Relaxed structures: amorphous Si54B35Y11 oxide

A learned potential made each cell by melting and quenching, and DFT then relaxed it at 0 K.

A cell of the glass, with its volume free (B12O62Si19Y4), relaxed in r2SCAN+rVV10:
97
Lattice="11.0875 0 0 0 11.0875 0 0 0 11.0875" pbc="T T T"
O 0.75 10.524 0.003
O 1.617 7.169 0.149
O 8.875 2.239 0.22
Si 4.35 6.07 0.613
O 7.375 8.833 0.727
B 1.872 10.307 0.735
O 5.255 10.565 0.741
O 2.731 0.254 0.817
Si 9 0.758 0.839
Y 7.814 6.826 0.772
Si 3.274 3.115 0.853
O 5.901 6.056 0.861
O 3.676 4.658 0.971
O 10.35 6.454 0.987
B 2.452 7.862 1.013
O 4.512 2.088 1.064
O 7.586 0.315 1.428
Si 4.214 0.531 1.39
O 2.162 9.136 1.4
Si 6.669 10.06 1.384
O 3.572 7.25 1.462
O 10.11 0.741 2.009
O 2.208 2.878 2.055
O 0.41 4.391 2.272
Si 10.595 5.684 2.428
B 1.502 3.733 2.844
O 9.046 5.366 2.829
O 4.255 0.347 3.007
O 6.322 9.726 2.983
O 7.543 7.122 3.282
O 0.077 6.761 3.503
Si 10.47 0.652 3.553
B 8.35 6.181 3.747
O 10.93 10.226 3.898
Si 5.447 10.789 3.884
O 0.375 1.922 3.996
O 1.896 4.176 4.073
O 6.443 0.884 4.389
O 9.301 1.239 4.589
B 0.845 9.707 4.732
B 0.275 7.149 4.796
Y 6.258 8.064 4.931
O 8.592 6.042 5.112
O 5.055 6.32 5.08
O 4.88 9.886 5.082
Si 10.399 2.303 5.217
B 2.594 3.729 5.179
O 0.68 8.36 5.156
O 1.853 10.405 5.177
O 10.019 3.858 5.403
O 2.87 2.515 5.564
O 0.049 6.214 5.872
Si 6.72 0.945 5.991
O 2.958 4.885 6.005
Si 9.72 5.316 6.011
Y 3.341 0.485 6.191
Si 4.481 5.47 6.271
O 7.677 10.741 6.401
O 11.027 1.77 6.585
O 7.572 2.227 6.599
O 5.325 0.972 6.761
O 5.45 4.304 6.873
O 6.926 7.929 6.923
O 9.368 5.366 7.579
O 4.036 6.437 7.583
Y 1.689 5.975 7.717
B 7.29 2.154 7.968
O 2.808 10.364 8.013
Si 8.209 10.761 7.954
O 9.848 11.006 8.038
Si 10.656 1.332 8.083
B 6.104 4.299 8.087
B 2.271 9.245 8.15
B 6.856 8.44 8.164
O 1.746 8.108 8.319
O 1.489 4.079 8.501
O 6.778 3.24 8.605
O 7.509 0.984 8.661
O 9.685 2.468 8.737
O 7.707 9.416 8.653
O 0.978 1.457 8.891
O 6.075 5.417 8.873
Si 5.031 6.65 8.914
O 5.785 8.059 9.001
Si 9.324 5.832 9.148
O 10.933 6.32 9.447
Si 1.38 2.905 9.594
O 8.378 6.942 9.71
O 9.047 4.561 10.131
O 3.996 6.43 10.127
Si 9.701 3.099 10.237
O 2.727 2.801 10.452
O 0.171 3.218 10.657
O 10.472 8.624 10.691
Si 0.069 7.187 10.831
O 9.525 10.777 10.821
B 10.617 9.964 10.872

A cell of the glass, with its volume free (B12O62Si19Y4), relaxed in r2SCAN+rVV10:
97
Lattice="11.024 0 0 0 11.024 0 0 0 11.024" pbc="T T T"
Si 5.521 8.344 0.001
Si 1.895 2.609 0.119
O 7.407 4.069 0.059
O 2.372 10.087 0.177
O 0.032 10.495 0.151
O 4.36 0.299 0.336
O 0.28 2.603 0.296
O 7.037 8.785 0.474
O 8.872 0.163 0.652
B 9.825 10.192 0.652
O 6.724 1.158 0.841
O 4.158 4.99 0.847
Si 8.339 7.912 0.891
O 9.573 8.943 1.146
B 7.694 0.291 1.335
O 4.61 8.19 1.28
Y 5.8 3.567 1.386
B 10.729 2.287 1.49
O 2.598 2.606 1.621
O 9.549 2.858 1.851
O 8.194 7.003 2.222
O 0.395 1.496 2.397
O 6.324 5.536 2.429
O 1.994 7.218 2.378
Y 4.254 6.482 2.533
O 7.483 10.673 2.522
B 7.644 5.787 2.594
Si 1.956 1.745 2.847
B 1.625 8.323 2.778
O 2.768 0.365 2.986
O 8.498 4.855 3.176
O 1.358 9.508 3.195
Si 9.2 3.42 3.333
O 5.701 2.853 3.516
O 3.071 5.018 3.675
B 2.472 10.276 3.739
O 8.225 2.328 4.035
Si 7.435 10.456 4.101
O 1.888 2.37 4.339
O 10.527 3.43 4.252
Si 6.692 2.244 4.566
O 6.758 9.042 4.554
O 6.414 0.581 4.734
O 8.889 10.62 4.738
B 2.966 5.704 4.782
O 3.11 9.865 4.8
O 4.007 6.706 5.027
Si 0.484 2.461 5.133
B 7.27 7.956 5.286
O 10.979 0.942 5.424
O 6.543 6.814 5.37
O 1.926 5.707 5.678
O 8.497 8.031 5.846
Si 9.729 0.108 6.024
Y 4.629 10.824 6.026
Si 5.185 6.242 6.089
O 0.062 7.578 6.093
O 6.871 2.682 6.177
O 5.021 4.692 6.369
O 0.6 3.189 6.574
Si 0.989 6.412 6.742
O 9.297 3.697 6.774
Si 9.777 8.237 6.795
B 10.619 4.062 6.906
O 10.091 9.833 6.917
O 8.829 1.079 6.964
O 4.193 1.525 6.997
Si 8.225 2.557 7.127
O 10.938 5.316 7.288
O 5.696 9.843 7.546
O 5.154 6.997 7.562
Y 5.086 3.131 7.879
O 1.775 7.026 8.024
O 9.497 7.539 8.236
O 7.648 2.818 8.63
O 6.64 5.076 8.663
B 5.655 10.104 8.848
Si 5.435 6.135 8.891
O 4.186 5.072 9.141
O 9.135 4.936 9.205
O 6.145 0.303 9.344
Si 9.616 6.454 9.459
Si 7.736 4.218 9.553
Si 1.41 7.203 9.597
O 5.066 9.275 9.783
O 0.999 8.732 9.898
O 0.113 6.328 9.963
O 5.179 2.592 10.301
O 2.25 3.944 10.335
O 5.702 6.897 10.26
O 2.41 1.28 10.384
Si 3.303 5.152 10.527
O 2.616 6.622 10.497
Si 5.598 1.083 10.645
O 8.686 6.992 10.651
B 1.116 9.77 10.763
B 3.057 0.213 10.993

A cell of the glass, with its volume free (B12O62Si19Y4), relaxed in r2SCAN+rVV10:
97
Lattice="10.9297 0 0 0 10.9297 0 0 0 10.9297" pbc="T T T"
Y 4.105 4.094 0.046
O 6.052 5.37 0.101
O 5.558 0.906 0.161
B 6.03 10.527 0.213
B 6.741 1.894 0.278
Si 9.801 4.427 0.358
O 1.453 1.701 0.666
Si 2.81 7.053 0.799
O 1.251 6.877 1.15
O 10.183 3.068 1.152
O 9.99 5.613 1.445
O 3.163 8.524 1.411
O 6.551 10.17 1.43
O 3.754 5.888 1.457
O 9.26 9.477 1.463
O 0.734 9.686 1.544
B 10.403 10.219 1.649
Si 0.224 1.935 1.705
O 6.873 2.079 1.742
O 10.248 0.621 1.926
O 4.006 3.167 2.044
Si 7.789 9.318 2.147
Y 6.023 6.227 2.19
O 7.34 7.808 2.175
Si 0.322 6.174 2.298
Si 2.191 9.51 2.294
Y 4.689 1.174 2.358
O 3.031 10.848 2.489
B 6.709 3.014 2.736
O 6.815 4.319 2.72
O 0.96 2.286 3.109
O 1.205 5.096 3.081
O 10.7 7.235 3.423
Y 3.183 4.683 3.497
O 7.823 10.011 3.635
O 1.839 8.816 3.742
O 4.329 6.635 3.839
O 6.152 2.28 3.854
B 0.704 1.908 4.392
Si 0.426 8.362 4.382
O 10.339 9.64 4.38
B 5.088 7.166 4.81
O 4.318 1.453 4.923
O 6.391 6.621 4.857
Si 8.822 9.899 4.896
O 10.442 2.206 4.979
O 1.681 1.239 5.069
B 5.555 2.063 5.069
O 7.318 4.227 5.528
O 3.646 4.295 5.646
O 4.767 8.164 5.682
O 8.808 0.328 5.753
Si 3.037 0.914 5.829
O 0.609 7.916 5.944
O 8.347 8.703 5.862
O 3.238 10.263 5.998
Si 6.844 5.653 6.081
O 6.204 2.268 6.234
B 7.36 3.047 6.199
Si 9.631 1.622 6.259
Si 4.259 9.258 6.745
O 8.511 2.655 6.78
O 8.039 6.313 6.904
Si 4.091 4.869 7.066
O 5.605 5.443 7.092
Si 8.317 7.856 7.237
O 2.988 1.612 7.269
O 5.457 10.165 7.373
O 10.634 1.359 7.481
Si 0.285 8.274 7.502
O 3.144 6.041 7.635
O 0.41 9.864 7.741
O 9.733 7.882 7.966
O 3.564 8.57 8.017
O 7.188 8.436 8.224
O 4.055 3.76 8.31
Si 2.823 2.699 8.42
O 1.376 3.436 8.496
O 1.232 7.488 8.525
Si 0.021 0.238 8.595
O 7.581 0.151 8.615
Si 2.818 7.269 8.612
Si 6.519 9.866 8.56
O 1.328 0.579 9.477
O 9.714 0.189 9.631
B 8.392 0.589 9.649
B 1.079 4.215 9.654
O 3.082 2.043 9.927
O 10.682 4.469 9.924
O 5.937 9.693 10.077
O 3.235 7.069 10.152
B 1.913 1.405 10.377
O 2.08 4.575 10.457
O 6.278 3.119 10.582
O 7.944 1.32 10.683
B 6.923 4.351 10.81
O 8.269 4.433 10.811

A cell of the glass, with its volume free (B13O62Si19Y3), relaxed in r2SCAN+rVV10:
97
Lattice="11.0912 0 0 0 11.0912 0 0 0 11.0912" pbc="T T T"
O 10.767 6.559 0.093
O 10.07 2.558 0.297
O 2.88 10.895 0.623
B 5.014 6.001 1.129
Y 8.305 2.087 1.434
O 10.785 9.218 1.52
O 4.513 4.823 1.644
Si 11.048 6.049 1.574
O 1.554 5.764 1.841
O 10.311 4.673 2.028
O 5.473 6.98 1.975
Si 3.327 0.132 2.152
O 4.802 0.815 2.235
O 2.537 7.742 2.589
O 8.962 0.462 2.719
O 10.604 7.145 2.712
B 10.674 8.539 2.667
O 2.267 1.139 2.819
B 10.636 3.643 2.835
B 2.197 6.431 2.82
B 4.812 4.341 2.888
O 3.422 9.858 2.981
O 6.768 2.411 3.191
O 0.81 3.296 3.224
O 9.564 2.853 3.272
O 4.296 3.163 3.311
Si 5.273 1.856 3.393
B 2.613 8.851 3.382
Si 5.787 6.7 3.558
O 5.684 5.048 3.708
Si 1.354 1.91 3.89
O 10.709 9.109 3.944
Si 9.583 1.214 3.972
O 2.54 5.811 4.006
O 7.221 7.231 3.987
O 8.525 5.234 4.237
O 0.082 0.993 4.291
O 1.899 8.937 4.544
B 8.23 6.475 4.607
O 4.636 7.258 4.597
B 0.56 8.75 4.844
O 5.035 1.157 4.862
Y 7.781 3.429 4.993
Si 3.454 6.332 5.245
O 8.727 1.545 5.278
O 2.196 2.221 5.273
O 8.795 7.053 5.713
O 4.113 5.052 5.967
B 4.918 1.616 6.131
O 0.255 8.182 6.064
O 5.42 2.889 6.425
O 2.567 7.014 6.399
O 0.212 3.208 6.641
O 6.732 4.951 6.697
Si 1.595 2.372 6.766
Si 5.195 4.421 6.939
B 8.422 7.639 6.867
Si 1.086 7.188 7.011
O 8.364 8.977 7.014
O 4.421 0.85 7.137
O 9.123 4.456 7.121
O 0.325 5.79 7.253
O 1.41 0.905 7.446
Si 10.689 4.381 7.57
O 10.484 10.307 7.705
O 2.508 3.225 7.828
Si 7.89 5.236 7.863
O 8.129 6.825 7.966
O 8.12 0.246 8.078
Si 8.937 9.953 8.166
Si 0.304 0.289 8.453
O 4.917 4.838 8.469
O 1.239 7.878 8.52
B 7.2 1.034 8.638
O 7.363 2.4 8.605
Si 4.532 0.694 8.758
O 10.463 1.446 9.057
O 10.763 4.034 9.146
O 3.269 6.804 9.089
O 6.061 0.461 9.166
O 3.652 10.493 9.195
O 7.553 4.624 9.304
B 2.334 7.725 9.354
Si 2.719 3.017 9.458
O 3.945 1.971 9.561
O 9.039 9.32 9.624
B 7.313 3.293 9.687
Si 4.106 5.552 9.681
O 1.049 10.614 9.734
Si 10.895 2.665 10.058
O 1.428 2.442 10.221
O 3.067 4.423 10.16
Si 2.534 10.214 10.316
O 2.361 8.575 10.455
Y 10.757 8.599 10.608
O 7.103 2.909 10.934
O 5.022 6.151 10.864

A cell of the glass, with its volume free (B12O62Si19Y4), relaxed in r2SCAN+rVV10:
97
Lattice="10.9605 0 0 0 10.9605 0 0 0 10.9605" pbc="T T T"
Si 7.452 6.793 0.19
O 8.155 2.13 0.555
O 0.99 6.004 0.643
O 4.28 8.325 0.618
O 7.962 8.252 0.611
Si 4.827 9.846 0.691
Y 6.44 3.651 1.066
O 8.838 10.69 1.151
O 7.435 5.716 1.379
O 6.254 9.993 1.439
O 10.614 1.719 1.488
O 3.743 10.667 1.507
Si 9.062 1.283 1.586
Si 7.808 9.539 1.601
O 4.631 4.574 1.717
O 2.23 1.716 1.842
Si 0.306 5.528 2.044
O 9.684 5.586 1.964
Si 0.85 2.414 2.315
O 0.805 4.012 2.319
B 8.398 5.423 2.523
Si 2.81 0.416 2.582
O 5.87 2.082 2.607
O 8.005 3.982 2.737
O 3.153 6.431 2.999
Si 4.182 5.186 3.111
O 8.21 9.249 3.127
O 8.634 1.52 3.153
B 4.919 1.606 3.232
O 0.793 6.525 3.219
O 1.737 10.427 3.238
B 2.03 7.037 3.498
O 3.916 0.98 3.738
O 8.113 6.152 3.706
O 0.777 1.987 3.89
Si 8.428 2.947 3.895
O 5.48 5.698 3.946
O 3.459 4.035 4.049
O 2.135 8.141 4.27
B 7.796 8.727 4.304
O 6.585 8.082 4.403
Si 6.757 6.452 4.538
O 9.76 3.497 4.642
Si 1.442 9.577 4.613
O 10.796 9.54 4.792
O 7.27 2.812 5.033
Si 0.207 2.835 5.131
O 8.541 8.851 5.455
O 1.27 3.94 5.611
Si 2.896 4.076 5.563
B 9.795 9.644 5.732
O 9.09 0.062 5.909
O 2.17 10.229 5.871
O 6.952 6.078 6.102
B 9.516 1.259 6.349
O 10.782 1.747 6.286
O 3.501 2.771 6.33
O 3.391 5.427 6.275
B 7.403 2.692 6.379
B 3.457 6.711 6.752
O 4.819 7.229 6.84
O 8.527 2.083 6.924
O 2.473 7.49 7.134
O 6.432 3.08 7.217
B 6.207 6.469 7.207
O 10.083 9.27 7.153
Y 7.849 9.701 7.519
O 5.197 9.659 7.591
Y 2.526 9.518 7.772
Si 3.438 2.375 7.893
O 6.638 7.769 7.927
B 5.247 8.218 7.908
O 4.001 0.843 8.112
O 5.915 5.48 8.164
B 10.472 10.127 8.269
O 1.929 2.407 8.413
O 8.892 4.372 8.431
O 6.78 0.499 8.537
Si 5.878 3.922 8.494
O 4.359 3.397 8.737
Si 5.279 10.946 8.658
O 9.376 10.855 8.719
O 0.742 10.076 8.751
O 4.371 8.055 9.037
O 1.113 4.957 9.093
B 8.708 5.347 9.158
Y 8.608 2.072 9.322
Si 1.058 3.305 9.454
O 10.607 2.64 9.663
O 6.703 3.536 9.826
O 8.505 6.349 9.945
O 4.914 10.498 10.166
O 3.314 6.074 10.392
Si 4.449 7.205 10.413
Si 1.921 5.252 10.513
O 5.959 6.655 10.585
O 2.003 3.624 10.81

A cell of the glass, with its volume free (B12O62Si19Y4), relaxed in r2SCAN+rVV10:
97
Lattice="11.093 0 0 0 11.093 0 0 0 11.093" pbc="T T T"
O 1.601 7.491 0.235
O 9.504 1.244 0.267
O 5.128 6.09 0.339
O 1.023 4.778 0.392
O 0.466 10.821 0.429
B 4.315 2.643 0.635
O 10.205 6.76 0.553
O 2.999 2.934 0.772
Si 0.635 6.273 0.812
O 7.655 6.896 0.9
O 7.041 4.258 1.093
O 8.946 9.228 1.078
Si 6.454 5.832 1.155
Si 9.036 7.65 1.294
O 7.353 0.805 1.418
O 4.802 1.554 1.359
Y 1.716 9.419 1.515
Y 9.693 11.001 2.173
Si 6.035 1.177 2.296
O 0.236 1.345 2.415
O 0.918 6.326 2.423
O 11.054 9.238 2.845
O 6.437 5.81 2.868
O 9.43 7.447 2.916
O 10.628 4.048 2.967
O 4.695 7.743 3.156
O 2.961 9.335 3.188
O 9.027 2.08 3.316
O 6.252 2.48 3.309
O 5.88 11.025 3.327
Si 10.632 2.406 3.355
B 9.988 8.607 3.397
Y 8.046 4.051 3.486
Si 0.683 5.136 3.485
O 2.046 4.296 3.709
B 3.69 8.443 3.839
Si 5.945 7.007 3.856
O 7.106 8.06 4.145
O 9.258 9.432 4.303
O 4.169 3.343 4.649
B 6.09 0.066 4.692
O 0.098 2.243 4.845
Si 5.541 2.599 4.816
O 0.281 5.73 4.919
Si 2.843 4.117 5.113
O 8.891 5.081 5.081
Si 7.88 9.056 5.126
O 3.539 8.116 5.199
O 5.524 6.355 5.275
O 6.972 10.382 5.349
O 5.467 1.087 5.373
O 6.647 3.506 5.562
O 3.095 5.559 5.777
Si 4.107 6.782 5.943
Si 10.205 5.259 5.973
O 2.086 3.228 6.204
Si 0.566 2.694 6.305
O 8.155 8.484 6.589
O 10.686 3.899 6.765
B 6.514 4.024 6.909
O 10.214 6.43 7.083
O 0.601 1.373 7.193
O 7.753 4.189 7.501
O 5.344 4.269 7.482
O 4.349 7.086 7.516
Si 7.954 8.106 8.15
B 0.653 0.672 8.331
O 7.247 6.648 8.284
B 3.776 7.854 8.503
O 1.82 0.051 8.738
Si 10.255 6.627 8.695
O 4.182 9.142 8.656
Si 7.831 5.195 8.765
O 6.938 9.14 8.847
O 9.391 8.011 8.904
O 10.665 0.634 9.163
O 9.35 5.384 9.289
O 0.63 6.638 9.32
O 1.313 8.904 9.348
Y 4.472 5.113 9.414
O 2.983 7.156 9.366
O 2.65 4.043 9.533
B 1.985 10.042 9.519
B 6.696 10.148 9.703
B 1.611 7.568 9.806
B 4.258 9.842 9.846
O 6.771 4.718 9.885
O 7.659 11.059 9.976
O 5.444 10.313 10.299
O 7.383 2.539 10.477
O 3.06 10.096 10.497
O 0.786 2.346 10.649
Si 11.008 1.002 10.712
Si 1.87 3.545 10.823
O 5.147 3.361 10.9
B 6.637 3.658 10.89
Si 7.92 1.166 10.999
